Relaxed structures: P63/mmc TaS2(0001) on R-3m KNdS2(10-14)

15 cells of TaS2(0001) on 4 of KNdS2(10-14), with [2-750] along [4-40-1]; the film is strained by +1.2% and +0.5% in the plane and −0.8% along its normal. The learned potential PET-MAD placed the film on the substrate, for up to three pairs of terminations. DFT then relaxed up to 6 Å on each side of the interface, with the rest of the substrate held and the rest of the film rigid, and the same atoms of each slab alone.

The interface (24 K, 24 Nd, 108 S and 30 Ta atoms), relaxed in r2SCAN+rVV10:
186
Lattice="8.3442 8.7373 0 -8.3442 8.7373 0 0 0 40.96" pbc="T T F"
S 0.002 1.05 6.648
S -4.17 9.787 6.648
S 0.002 9.787 6.648
S 4.174 9.787 6.648
K -6.254 7.376 6.706
K -2.082 7.376 6.706
K 2.09 7.376 6.706
K 6.262 7.376 6.706
Nd -2.087 2.894 6.906
Nd 2.085 2.894 6.906
S -4.171 4.919 6.946
S 0.001 4.919 6.946
S 4.173 4.919 6.946
Nd -2.087 11.632 6.906
Nd 2.086 11.632 6.906
S 0.001 13.656 6.946
S -2.087 3.065 9.717
S 2.085 3.065 9.717
S -2.087 11.803 9.717
S 2.085 11.803 9.717
K -0.001 0.676 9.831
Nd -4.174 5.086 9.816
Nd -0.002 5.086 9.816
Nd 4.17 5.086 9.816
K -4.173 9.413 9.831
K -0.001 9.413 9.831
K 4.171 9.413 9.831
Nd -0.002 13.823 9.816
S -6.262 7.044 9.975
S -2.09 7.044 9.975
S 2.082 7.044 9.975
S 6.254 7.044 9.975
S -4.172 5.183 12.751
S 0 5.183 12.751
S 4.172 5.183 12.751
S 0 13.92 12.751
K -2.086 2.761 12.908
K 2.086 2.761 12.908
Nd -6.258 7.129 12.908
Nd -2.086 7.129 12.908
Nd 2.086 7.129 12.908
Nd 6.258 7.129 12.908
K -2.086 11.498 12.908
K 2.086 11.498 12.908
S 0 0.339 13.065
S -4.172 9.076 13.065
S 0 9.076 13.065
S 4.172 9.076 13.065
S -6.258 7.175 15.765
S -2.086 7.175 15.765
S 2.086 7.175 15.765
S 6.258 7.175 15.765
Nd 0 0.384 15.922
K -4.172 4.753 15.922
K 0 4.753 15.922
K 4.172 4.753 15.922
Nd -4.172 9.122 15.922
Nd 0 9.122 15.922
Nd 4.172 9.122 15.922
K 0 13.49 15.922
S -2.086 2.331 16.079
S 2.086 2.331 16.079
S -2.086 11.068 16.079
S 2.086 11.068 16.079
S 0 0.438 18.79
S -4.173 9.176 18.789
S -0.001 9.18 18.788
S 4.172 9.179 18.788
K -6.256 6.774 18.914
K -2.077 6.772 18.931
K 2.082 6.77 18.941
K 6.25 6.773 18.922
Nd 2.088 11.104 18.943
Nd -2.079 2.369 18.96
Nd 2.083 2.37 18.968
Nd -2.093 11.105 18.951
S 0.001 4.335 19.138
S -4.174 13.073 19.115
S -0.002 13.073 19.063
S 4.174 13.073 19.079
S -2.087 2.49 21.776
S 2.087 2.481 21.783
S -2.087 11.239 21.768
S 2.085 11.248 21.759
Nd -0.003 13.187 21.845
Nd -4.168 4.447 21.866
Nd 0.001 4.437 21.947
Nd 4.168 4.442 21.915
S -2.076 6.312 22
S 2.081 6.314 22.011
S -2.097 15.048 21.993
S 2.089 15.044 21.984
K -0.001 0.025 22.134
K -4.171 8.772 22.131
K 0.001 8.805 22.133
K 4.168 8.793 22.13
S 0.244 7.333 25.042
S 3.568 7.339 25.037
S -6.43 7.376 25.013
S -3.082 7.353 25.026
S 6.902 7.365 25.018
S -1.431 10.214 25.047
S 1.91 10.205 25.049
S 5.25 10.223 25.047
S 0.235 13.135 25.026
S 3.593 13.133 25.034
S 0.242 1.51 25.055
S -1.401 4.388 25.07
S 1.899 4.384 25.086
S -4.769 10.239 25.051
S -3.124 13.129 25.053
Ta -1.437 2.419 26.607
Ta 1.913 2.422 26.617
Ta -3.094 5.468 26.581
Ta 0.246 5.461 26.618
Ta 3.57 5.462 26.605
Ta -4.761 8.257 26.595
Ta -1.427 8.262 26.615
Ta 1.909 8.258 26.621
Ta 5.245 8.262 26.607
Ta -3.092 11.156 26.597
Ta 0.24 11.151 26.583
Ta 3.577 11.154 26.587
Ta -1.428 14.213 26.566
Ta 1.909 14.221 26.555
Ta 0.237 16.991 26.59
S 0.238 1.486 28.148
S -1.438 4.394 28.101
S 1.912 4.39 28.122
S -4.76 10.224 28.15
S -1.424 10.235 28.148
S 1.908 10.238 28.145
S -3.085 13.135 28.081
S 0.245 13.139 28.052
S 3.568 13.138 28.061
S -6.435 7.327 28.164
S -3.099 7.327 28.174
S 0.239 7.338 28.189
S 3.581 7.333 28.183
S 6.916 7.326 28.169
S 5.24 10.23 28.151
S -3.095 3.428 31.123
S 0.242 3.428 31.123
S -4.764 6.34 31.123
S -1.426 6.34 31.123
S 1.911 6.34 31.123
S 5.249 6.341 31.123
S -6.433 9.253 31.123
S -3.095 9.253 31.123
S 0.242 9.253 31.123
S 3.58 9.253 31.123
S 6.918 9.253 31.123
S -4.764 12.165 31.123
S -1.426 12.165 31.123
S 1.911 12.165 31.123
S 0.242 15.078 31.123
Ta -1.429 2.452 32.658
Ta 1.908 2.452 32.658
Ta -3.098 5.365 32.658
Ta 0.239 5.365 32.658
Ta 3.577 5.365 32.658
Ta -4.767 8.277 32.658
Ta -1.429 8.277 32.658
Ta 1.908 8.277 32.658
Ta 5.246 8.277 32.658
Ta -3.098 11.19 32.658
Ta 0.24 11.19 32.658
Ta 3.577 11.19 32.658
Ta -1.429 14.102 32.658
Ta 1.908 14.102 32.658
Ta 0.24 17.015 32.658
S -3.097 3.426 34.209
S 0.241 3.426 34.209
S -4.766 6.339 34.209
S -1.428 6.339 34.209
S 1.909 6.339 34.209
S 5.247 6.339 34.209
S -6.435 9.251 34.209
S -3.097 9.251 34.209
S 0.241 9.251 34.209
S 3.578 9.251 34.209
S 6.916 9.251 34.209
S -4.766 12.164 34.209
S -1.428 12.164 34.209
S 1.909 12.164 34.209
S 0.241 15.076 34.209

The strained slab of P63/mmc TaS2(0001) alone (60 S and 30 Ta atoms), relaxed in r2SCAN+rVV10:
90
Lattice="8.3442 8.7373 0 -8.3442 8.7373 0 0 0 22.4" pbc="T T F"
S 0.233 1.542 6.625
S -1.436 4.455 6.626
S 1.903 4.455 6.626
S -6.442 7.368 6.626
S -3.104 7.368 6.626
S 0.233 7.367 6.626
S 3.571 7.368 6.626
S 6.909 7.368 6.626
S -4.774 10.28 6.626
S -1.436 10.28 6.626
S 1.902 10.28 6.626
S 5.24 10.28 6.626
S -3.104 13.192 6.626
S 0.233 13.192 6.627
S 3.571 13.192 6.626
Ta -1.435 2.516 8.175
Ta 1.901 2.516 8.175
Ta -3.106 5.429 8.175
Ta 0.232 5.428 8.175
Ta 3.571 5.429 8.175
Ta -4.774 8.341 8.175
Ta -1.436 8.341 8.175
Ta 1.901 8.341 8.175
Ta 5.24 8.341 8.175
Ta -3.105 11.253 8.175
Ta 0.233 11.253 8.175
Ta 3.57 11.253 8.175
Ta -1.437 14.166 8.175
Ta 1.902 14.166 8.175
Ta 0.232 17.079 8.175
S 0.232 1.545 9.718
S -1.437 4.457 9.718
S 1.902 4.458 9.718
S -6.443 7.37 9.718
S -3.105 7.37 9.718
S 0.232 7.37 9.718
S 3.57 7.37 9.718
S 6.908 7.37 9.718
S -4.775 10.283 9.718
S -1.437 10.283 9.718
S 1.901 10.283 9.718
S 5.239 10.282 9.718
S -3.105 13.194 9.718
S 0.232 13.195 9.717
S 3.57 13.195 9.718
S -3.097 3.497 12.683
S 0.24 3.497 12.683
S -4.766 6.409 12.683
S -1.429 6.409 12.683
S 1.909 6.409 12.683
S 5.247 6.409 12.683
S -6.435 9.321 12.683
S -3.097 9.321 12.683
S 0.24 9.321 12.683
S 3.578 9.321 12.683
S 6.916 9.321 12.683
S -4.766 12.234 12.683
S -1.429 12.234 12.683
S 1.909 12.234 12.683
S 0.24 15.146 12.683
Ta -1.431 2.521 14.218
Ta 1.906 2.521 14.218
Ta -3.1 5.433 14.218
Ta 0.237 5.433 14.218
Ta 3.575 5.433 14.218
Ta -4.769 8.346 14.218
Ta -1.432 8.346 14.218
Ta 1.906 8.346 14.218
Ta 5.244 8.346 14.218
Ta -3.1 11.258 14.218
Ta 0.237 11.258 14.218
Ta 3.575 11.258 14.218
Ta -1.432 14.171 14.218
Ta 1.906 14.171 14.218
Ta 0.237 17.083 14.218
S -3.099 3.495 15.769
S 0.238 3.495 15.769
S -4.768 6.407 15.769
S -1.431 6.407 15.769
S 1.907 6.407 15.769
S 5.245 6.407 15.769
S -6.437 9.32 15.769
S -3.099 9.32 15.769
S 0.238 9.32 15.769
S 3.576 9.32 15.769
S 6.914 9.32 15.769
S -4.768 12.232 15.769
S -1.431 12.232 15.769
S 1.907 12.232 15.769
S 0.238 15.145 15.769
